Relaxed crystal structures

Mg2Mn3Mo5N10 (R3m), relaxed in r2SCAN:
{"group": "R3m", "cell": {"a": 2.919, "c": 80.291}, "sites": [["Mg", "3a", 0, 0, 0.0327], ["Mg", "3a", 0, 0, 0.9674], ["Mn", "3a", 0, 0, 0.099], ["Mn", "3a", 0, 0, 0.1662], ["Mn", "3a", 0, 0, 0.2334], ["Mo", "3a", 0, 0, 0.6666], ["Mo", "3a", 0, 0, 0.3986], ["Mo", "3a", 0, 0, 0.7992], ["Mo", "3a", 0, 0, 0.5331], ["Mo", "3a", 0, 0, 0.9336], ["N", "3a", 0, 0, 0.3172], ["N", "3a", 0, 0, 0.3493], ["N", "3a", 0, 0, 0.7159], ["N", "3a", 0, 0, 0.748], ["N", "3a", 0, 0, 0.4498], ["N", "3a", 0, 0, 0.4819], ["N", "3a", 0, 0, 0.8503], ["N", "3a", 0, 0, 0.8824], ["N", "3a", 0, 0, 0.5842], ["N", "3a", 0, 0, 0.6165]]}
